Relaxed structures: amorphous Al54Hf30Zr16 oxide

A learned potential made each cell by melting and quenching, and DFT then relaxed it at 0 K.

A cell of the glass, with its volume free (Al20Hf11O64Zr6), relaxed in r2SCAN+rVV10:
101
Lattice="10.4887 0 0 0 10.4887 0 0 0 10.4887" pbc="T T T"
O 6.153 0.885 0.1
Hf 7.223 7.671 0.051
O 0.852 3.036 0.291
O 8.702 2.275 0.444
O 5.021 7.291 0.353
O 3.449 1.993 0.58
Hf 4.937 5.396 1.05
O 6.994 5.766 0.956
O 1.185 8.195 1.027
O 2.824 4.91 1.138
Zr 4.798 9.515 1.066
Hf 7.932 0.538 1.221
Al 0.222 6.69 1.227
O 5.423 3.399 1.34
Al 1.827 1.959 1.452
O 1.711 0.173 1.578
Al 9.825 3.174 1.559
O 10.096 4.964 1.587
O 9.046 7.344 1.662
O 6.802 9.066 1.765
O 9.343 10.007 2.22
Al 4.411 2.323 2.31
O 0.238 1.934 2.384
O 4.638 0.563 2.458
Hf 8.259 5.491 2.56
Al 2.016 8.188 2.606
O 3.788 8.499 2.646
O 8.489 3.477 2.716
O 2.735 2.717 2.849
O 1.407 6.528 2.801
Al 0.378 0.175 2.905
Al 8.356 8.582 2.889
O 7.226 1.126 2.993
O 4.462 5.895 2.965
Zr 2.56 4.955 3.295
O 7.233 7.176 3.435
O 0.893 9.015 3.639
Al 5.723 0.676 3.854
O 5.368 2.478 3.954
O 6.936 4.847 4.14
Hf 5.124 7.637 4.069
Hf 7.455 2.849 4.333
O 0.928 4.037 4.404
O 9.271 5.82 4.48
O 0.736 0.761 4.567
O 8.695 9.121 4.578
O 5.748 9.601 4.585
Hf 1.912 2.323 4.901
O 3.377 4.057 4.872
Al 7.637 6.231 5.087
O 3.759 7.264 5.327
Al 10.08 4.551 5.445
O 9.115 2.998 5.529
O 7.43 0.933 5.595
O 3.851 1.572 5.639
Al 4.717 3.2 5.615
Zr 0.241 9.183 5.588
Al 7.268 9.547 5.608
O 6.672 7.607 5.763
O 6.418 3.358 6.2
O 2.191 9.649 6.222
O 1.196 7.463 6.486
Al 8.751 1.617 6.687
Al 2.913 7.963 6.71
O 9.859 0.204 6.821
O 7.77 5.702 6.836
O 1.707 2.095 6.856
O 9.293 8.048 6.903
O 0.072 5.059 7.03
O 4.398 4.277 7.114
Hf 3.359 0.415 7.239
Al 7.444 7.454 7.449
O 7.207 9.344 7.468
O 4.171 9.024 7.576
Hf 6.283 4.716 7.76
Hf 0.019 6.725 8.006
O 9.541 2.733 8.082
O 3.233 6.797 8.243
O 5.047 1.149 8.282
Al 3.41 5.056 8.297
O 7.859 1.008 8.38
O 6.036 6.791 8.454
Zr 9.261 9.617 8.514
Al 6.386 0.019 8.709
Zr 0.927 2.217 8.663
O 2.359 0.745 8.943
O 2.124 4.039 8.873
O 0.544 8.622 8.852
O 8.534 7.298 9.03
Al 4.545 7.928 9.011
O 6.878 3.442 9.16
Al 8.297 2.461 9.26
O 10.449 0.557 9.615
O 4.658 4.642 9.561
O 5.873 9.081 9.649
Zr 4.988 2.494 9.919
O 0.593 6.052 10
O 3.429 9.119 10.157
Hf 1.501 9.735 10.213
O 8.238 9.561 10.261
Al 1.55 4.643 10.434

A cell of the glass, with its volume free (Al20Hf11O64Zr6), relaxed in r2SCAN+rVV10:
101
Lattice="10.6304 0 0 0 10.6304 0 0 0 10.6304" pbc="T T T"
O 4.814 2.932 0.113
O 4.77 9.733 0.215
Al 4.519 1.085 0.334
O 8.208 0.365 0.415
O 8.307 5.912 0.367
O 0.032 0.804 0.459
Al 1.405 1.878 0.48
O 2.125 8.733 0.521
Al 4.414 4.541 0.672
O 2.835 0.939 0.886
O 0.981 5.932 0.942
O 5.99 7.648 0.912
Al 0.023 4.416 1.141
O 10.116 8.484 1.252
O 7.61 3.012 1.39
O 5.73 5.177 1.601
O 5.699 0.923 1.654
O 3.761 6.997 1.739
Al 2.361 10.039 1.686
O 0.962 3.028 1.768
O 3.121 4.529 1.845
Hf 9.54 10.249 1.833
Hf 7.681 4.869 2.042
Hf 5.805 9.514 1.982
Al 2.225 6.204 2.218
O 9.662 4.821 2.549
O 7.717 9.29 2.498
O 3.779 9.782 2.648
Al 5.389 6.639 2.662
Hf 7.041 1.846 2.816
O 1.088 10.566 2.806
Al 2.107 3.632 2.912
O 8.85 1.114 3.239
O 7.179 6.408 3.356
O 1.843 7.409 3.506
O 1.49 5.089 3.679
O 5.564 8.261 3.684
O 6.719 3.589 3.775
O 4.495 5.717 4.014
O 9.689 9.421 3.962
O 5.926 0.322 4.137
O 2.37 2.467 4.095
Al 10.337 5.226 4.133
Al 1.47 0.942 4.193
Zr 7.956 8.124 4.262
O 9.706 6.891 4.384
Hf 4.254 9.743 4.59
Al 9.143 0.485 4.876
Zr 0.51 8.302 4.856
O 10.129 3.901 5.147
Hf 5.365 4.208 5.123
Zr 2.821 6.281 5.129
O 2.864 0.452 5.164
O 0.165 0.876 5.365
O 2.81 8.486 5.406
O 7.916 10.004 5.563
O 4.974 2.228 5.699
Al 3.136 2.282 5.779
O 3.415 4.22 5.849
O 8.174 1.898 5.865
Hf 6.436 0.713 6.165
O 1.011 6.607 6.186
Al 9.161 3.325 6.408
O 7.865 7.65 6.434
O 5.787 5.486 6.524
O 10.577 9.272 6.53
O 4.925 9.929 6.511
O 3.639 6.746 6.916
O 1.817 2.043 6.969
Al 0.719 0.352 7.102
O 8.309 4.747 7.06
Al 7.274 6.157 7.105
Zr 3.288 8.816 7.443
Zr 8.734 9.269 7.742
Al 1.162 6.269 7.924
O 2.061 10.184 7.924
O 7.118 0 7.951
O 10.076 3.247 7.972
O 5.062 3.435 8.049
O 2.057 4.754 8.013
Hf 4.077 5.08 7.976
O 9.847 0.535 8.157
Al 1.228 3.189 8.155
O 4.791 8.507 8.776
O 7.151 6.111 8.858
O 10.424 5.987 9.002
O 2.141 7.443 8.951
Hf 8.803 4.725 9.126
O 9.957 8.518 9.06
O 7.594 2.913 9.223
Al 5.984 9.859 9.2
Al 5.866 2.609 9.309
O 5.333 0.923 9.374
O 7.366 8.729 9.473
O 1.705 2.712 9.7
Zr 9.152 1.576 9.82
O 4.198 5.707 9.929
Al 7.228 7.186 10.295
Hf 0.435 7.661 10.395
O 9.77 3.583 10.532
Hf 3.86 7.788 10.495

A cell of the glass, with its volume free (Al20Hf11O64Zr6), relaxed in r2SCAN+rVV10:
101
Lattice="10.5215 0 0 0 10.5215 0 0 0 10.5215" pbc="T T T"
O 9.979 6.97 0.046
O 8.637 4.728 0.322
Hf 1.472 6.822 0.308
Al 0.333 1.863 0.42
Al 6.087 8.785 0.416
O 0.601 0.123 0.705
Al 7.064 4.034 0.681
O 8.689 1.099 0.912
O 7.599 8.173 0.992
O 2.357 8.67 0.998
O 3.686 4.797 1.22
O 4.838 9.821 1.158
Al 3.024 3.099 1.279
Zr 9.198 9.578 1.275
O 4.421 2.022 1.458
Hf 8.563 6.429 1.542
O 0.062 2.92 1.76
O 6.669 5.356 1.992
O 4.84 7.447 2.084
Al 3.639 9.013 2.231
O 7.621 3.141 2.254
O 1.738 6.407 2.299
O 10.138 8.193 2.355
Al 7.862 1.376 2.51
O 9.774 5.495 2.724
O 7.897 10.096 2.783
O 2.53 2.795 2.911
Hf 3.603 5.957 2.955
Hf 9.685 3.627 3.302
O 6.287 1.272 3.42
Al 6.701 4.22 3.371
O 7.786 7.117 3.439
Al 6.064 7.285 3.425
O 3.56 10.353 3.481
Zr 4.293 1.687 3.722
O 2.999 7.979 3.733
O 9.131 1.662 3.799
O 5.071 3.807 3.806
Hf 0.873 7.741 3.829
Al 6.689 10.246 4.236
O 5.732 8.771 4.275
Al 2.072 3.46 4.428
O 7.978 4.554 4.531
O 5.088 6.207 4.481
O 2.66 5.152 4.575
O 0.274 9.612 4.667
Al 8.462 6.245 4.8
Al 9.607 0.434 4.912
O 0.448 3.811 4.879
O 10.211 6.559 4.987
O 3.332 2.665 5.315
Hf 3.969 8.96 5.408
O 8.089 10.146 5.353
O 5.3 0.279 5.528
Hf 4.459 4.567 5.781
O 1.738 7.775 5.927
O 7.697 7.147 6.107
O 10.407 0.961 6.388
Zr 0.959 5.583 6.351
O 5.557 2.995 6.515
Al 8.111 8.836 6.496
O 2.832 10.264 6.451
Hf 0.903 9.497 6.675
Al 5.733 1.248 6.906
O 2.804 4.987 7.088
O 4.342 8.023 7.176
O 5.599 5.397 7.292
O 9.662 8.816 7.291
O 0.349 3.887 7.644
O 6.848 9.076 7.623
Al 0.401 1.96 7.744
O 2.179 2.206 7.744
O 7.218 1.56 7.793
O 0.036 6.434 7.853
Hf 6.54 7.124 7.94
Al 2.942 0.619 7.997
O 8.114 4.188 8.055
O 4.625 1.196 8.307
Hf 6.289 3.649 8.331
O 1.202 0.132 8.458
Hf 2.268 3.899 8.768
O 8.278 6.863 8.821
Al 9.77 7.963 8.921
Al 3.872 8.132 8.885
Zr 9.565 5.054 9.052
O 10.001 2.034 9.312
O 4.18 3.857 9.276
O 1.098 8.263 9.275
Zr 8.207 0.855 9.389
O 3.373 9.851 9.354
O 5.461 7.805 9.627
O 3.267 6.594 9.677
O 9.126 9.558 9.7
O 1.081 4.973 10.013
O 6.187 5.106 9.975
Al 1.649 9.736 10.109
O 6.6 10.345 10.147
O 6.608 2.523 10.189
Al 4.479 5.368 10.213
Zr 4.984 0.946 10.383
O 2.056 2.455 10.48

A cell of the glass, with its volume free (Al20Hf11O64Zr6), relaxed in r2SCAN+rVV10:
101
Lattice="10.4822 0 0 0 10.4822 0 0 0 10.4822" pbc="T T T"
O 6.193 2.323 0.133
O 0.345 0.28 0.225
Al 7.419 3.68 0.345
Al 1.922 1.372 0.804
O 8.894 8.462 0.809
Al 4.784 5.944 0.868
O 3.179 6.962 0.911
Hf 6.803 8.656 1.03
Al 4.683 3.081 1.064
O 6.031 4.655 1.113
O 10.134 5.957 1.169
Hf 3.426 9.005 1.177
Hf 1.625 5.81 1.489
O 8.137 0.779 1.582
O 3.695 4.706 1.641
Al 9.889 0.47 1.74
O 7.711 6.513 1.657
O 3.287 1.991 1.804
O 5.348 7.408 1.857
O 7.954 3.541 2.121
O 5.031 9.99 2.082
O 0.677 1.643 2.302
Al 7.244 5.101 2.627
O 1.006 7.388 2.708
Hf 9.307 7.404 2.654
O 2.55 9.952 2.807
O 5.284 2.739 2.866
O 9.961 9.599 2.872
O 1.652 4.502 2.987
O 7.557 8.614 3.194
Hf 7.248 1.963 3.27
Zr 4.164 0.861 3.404
Al 1.236 2.884 3.432
Hf 3.935 4.435 3.611
Al 5.308 7.131 3.585
O 5.845 5.42 3.712
O 8.656 5.701 3.78
O 3.595 6.577 3.767
Zr 1.169 9.012 3.91
O 8.755 0.887 4.214
Al 8.574 9.579 4.32
O 5.982 0.738 4.415
O 2.758 2.629 4.38
O 10.481 3.058 4.703
O 9.735 8.138 4.739
O 7.556 3.241 4.78
O 5.241 8.014 5.066
O 0.809 0.245 5.192
Al 10.028 1.462 5.288
Zr 9.128 4.591 5.329
O 3.667 0.419 5.534
O 3.275 4.902 5.517
O 2.137 8.412 5.566
O 4.963 2.844 5.733
Hf 3.421 6.878 5.856
Al 3.273 3.226 6.015
Al 5.332 0.92 6.218
O 8.372 9.665 6.156
O 10.277 5.975 6.286
Al 6.597 3.358 6.391
Al 6.042 8.242 6.6
O 7.698 4.756 6.742
Hf 9.458 7.881 6.795
Zr 2.145 10.205 6.759
O 6.87 1.663 6.891
O 9.52 1.743 6.919
O 7.487 7.364 7.089
O 5.811 9.835 7.232
Al 8.161 0.569 7.259
O 4.874 7.023 7.333
O 2.18 6.428 7.47
O 2.899 3.373 7.692
O 0.325 9.045 7.712
O 4.451 1.328 7.914
O 5.739 3.978 7.927
Al 0.615 5.646 7.912
O 3.263 9.082 7.998
O 0.412 3.913 8.226
O 1.284 0.735 8.322
Zr 6.475 5.865 8.362
Al 4.477 2.963 8.497
O 9.902 6.782 8.599
O 8.643 0.461 8.937
Hf 10.205 2.087 8.919
Hf 4.751 10.186 9.056
Zr 3.154 7.177 9.154
Al 2.113 3.783 9.282
Al 0.856 9.713 9.327
O 4.733 5.893 9.589
O 7.824 4.983 9.665
O 1.804 5.469 9.809
O 7.01 7.452 9.772
O 3.755 3.289 10.014
O 4.628 8.484 10.108
O 8.697 2.589 10.154
O 1.769 8.458 10.157
O 6.465 10.206 10.175
Al 7.593 1.1 10.328
O 1.229 2.65 10.274
Hf 8.832 6.649 10.27
O 3.156 0.196 10.457

A cell of the glass, with its volume free (Al20Hf11O64Zr6), relaxed in r2SCAN+rVV10:
101
Lattice="10.5295 0 0 0 10.5295 0 0 0 10.5295" pbc="T T T"
Hf 8.996 0.619 0.244
Hf 7.364 3.375 0.155
Al 4.683 6.612 0.541
Zr 0.564 3.171 0.609
O 2.75 3.229 0.576
O 9.815 7.421 0.576
O 1.43 0.996 0.722
O 5.477 3.068 0.75
O 7.45 5.293 0.809
O 7.293 1.339 0.934
Al 5.594 1.222 1.445
O 7.54 7.9 1.5
O 4.658 8.144 1.477
O 9.858 9.822 1.458
O 1.601 8.758 1.566
Al 4.038 3.526 1.814
O 4.916 5.395 1.863
O 10.366 4.349 1.968
O 9.989 1.666 2.214
Al 3.142 8.516 2.323
O 7.656 3.39 2.38
Zr 9.475 8.124 2.502
Al 6.19 8.463 2.458
O 6.034 10.27 2.534
Hf 1.038 0.203 2.568
O 4.517 1.931 2.69
Zr 6.891 5.198 2.781
O 3.035 10.074 3.11
O 3.07 4.248 3.155
Al 8.887 2.526 3.277
O 0.306 6.803 3.293
O 3.066 7.043 3.254
Al 10.078 5.172 3.449
Al 4.24 5.718 3.584
O 5.959 7.081 3.645
O 8.491 6.223 3.662
O 1.856 1.688 3.771
O 7.766 8.967 3.849
Al 7.081 0.07 3.931
O 0.138 9.396 3.92
O 5.58 4.6 4.233
Al 1.758 6.415 4.233
Hf 3.804 0.958 4.362
O 8.144 1.373 4.414
O 9.299 3.825 4.382
Al 2.089 3.341 4.483
O 0.989 4.82 4.616
O 5.813 0.532 5.085
Hf 7.55 7.338 5.238
O 3.493 5.608 5.287
O 3.569 2.792 5.358
Al 0.336 8.713 5.542
Al 4.737 4.113 5.743
O 1.605 7.428 5.709
O 3.76 9.914 5.778
Al 10.145 3.985 5.934
O 0.896 2.762 6.015
O 9.213 8.28 6.081
O 5.944 8.072 6.179
O 5.99 3.026 6.43
Al 5.492 9.792 6.388
Hf 7.544 1.695 6.501
O 7.183 5.852 6.601
Al 2.753 6.369 6.689
O 0.968 9.834 6.74
O 8.748 3.28 6.946
O 9.905 5.43 6.892
O 7.204 10.21 6.884
O 9.323 0.798 7.158
Zr 0.725 1.384 7.429
O 4.681 4.943 7.478
Hf 2.854 9.368 7.54
O 3.756 7.486 7.571
Al 8.282 4.864 7.687
O 1.846 5.289 7.666
O 2.684 0.857 7.781
Hf 5.716 6.775 7.823
Hf 8.783 9.418 7.863
O 4.951 9.86 8.095
Al 5.584 3.287 8.157
O 7.692 7.757 8.372
O 6.584 1.776 8.547
Al 0.225 5.799 8.488
O 0.575 7.555 8.653
O 6.89 4.311 8.848
O 4.039 2.837 8.875
O 1.266 2.422 9.073
Al 6.026 0.208 9.202
Hf 2.772 4.413 9.249
O 9.056 5.561 9.162
O 10.163 10.167 9.299
O 2.492 9.596 9.54
O 7.651 10.076 9.594
Zr 2.943 1.21 9.796
O 5.889 6.89 9.839
O 0.855 4.782 9.903
O 3.377 5.988 10.18
Hf 8.008 6.914 10.232
Zr 0.754 8.729 10.242
O 9.258 2.563 10.252
O 4.831 0.534 10.518

A cell of the glass, with its volume free (Al20Hf11O64Zr6), relaxed in r2SCAN+rVV10:
101
Lattice="10.5421 0 0 0 10.5421 0 0 0 10.5421" pbc="T T T"
O 8.908 1.206 0.075
Al 6.825 8.492 0.12
O 10.429 6.371 0.176
Zr 2.326 2.305 0.31
O 8.076 7.238 0.278
O 5.409 7.532 0.565
O 9.517 3.589 0.834
O 6.797 4.475 0.774
O 3.937 5.581 0.921
O 2.846 0.082 0.969
O 0.704 1.465 1.113
Al 6.538 0.933 1.243
O 1.502 4.183 1.249
O 2.284 7.474 1.346
O 6.95 9.748 1.335
Zr 0.97 9.961 1.263
Al 9.329 7.093 1.551
Al 9.55 1.782 1.716
Al 4.045 7.368 1.769
O 7.575 2.214 1.919
O 3.177 2.468 2.157
Al 10.435 4.377 2.239
O 0.087 8.142 2.209
O 9.768 0.046 2.368
O 5.226 0.863 2.423
Al 6.795 3.754 2.373
O 9.157 5.659 2.581
O 4.468 8.897 2.585
Al 3.627 10.453 2.569
Zr 3.086 4.506 2.669
O 5.144 3.768 2.783
Al 1.491 7.177 3.107
O 8.312 7.984 3.073
O 9.976 2.875 3.156
O 1.144 5.404 3.248
Hf 6.466 9.068 3.262
O 1.845 9.911 3.297
O 3.392 6.652 3.444
O 6.09 7.027 3.546
Al 4.457 2.284 3.574
Hf 9.766 9.273 3.858
O 7.375 4.3 3.96
Zr 7.959 6.241 4.245
O 7.797 10.308 4.193
O 3.724 0.686 4.348
O 3.366 3.698 4.461
O 0.61 7.784 4.612
O 1.494 2.073 4.676
Al 1.912 0.392 4.762
O 5.832 1.973 4.832
Al 10.262 2.253 4.767
O 10.315 0.378 5.039
Hf 4.609 7.139 5.082
O 5.445 9.196 5.097
Al 7.034 3.14 5.25
Al 1.921 3.616 5.517
Al 5.184 0.413 5.55
O 8.544 2.273 5.578
O 9.265 5.843 5.725
O 8.751 8.743 5.93
O 0.131 3.525 6.002
O 6.68 6.822 6.039
Hf 8.488 0.279 6.084
O 3.193 7.927 6.113
O 1.919 5.379 6.17
O 4.583 5.542 6.339
Hf 0.482 6.684 6.336
O 2.079 10.446 6.463
O 7.119 4.157 6.682
O 4.598 1.16 7.033
O 2.684 3.107 7.031
O 6.694 10.457 6.952
Zr 9.187 4.118 7.251
Al 6.08 5.47 7.285
Al 2.58 8.933 7.338
Zr 7.232 8.315 7.372
O 0.933 8.268 7.583
Hf 2.65 1.315 7.836
Hf 3.201 4.925 7.824
O 9.476 10.499 7.867
O 10.347 5.601 8.095
O 8.915 7.783 8.44
O 9.095 2.517 8.484
O 6.327 6.786 8.523
Al 10.18 9.003 8.471
O 3.602 9.777 8.482
Hf 5.308 0.388 8.744
O 5.089 4.612 8.656
O 2.719 6.595 8.843
O 1.108 1.563 9.068
O 8.102 4.881 9.1
Al 9.976 1.027 9.239
O 6.536 9.308 9.156
Al 9.175 6.278 9.424
O 3.785 1.646 9.475
O 2.427 4.108 9.541
O 0.119 9.703 9.975
O 6.359 1.562 10.12
Hf 8.027 3.064 10.214
Hf 5.695 5.697 10.227
Hf 1.892 5.87 10.487
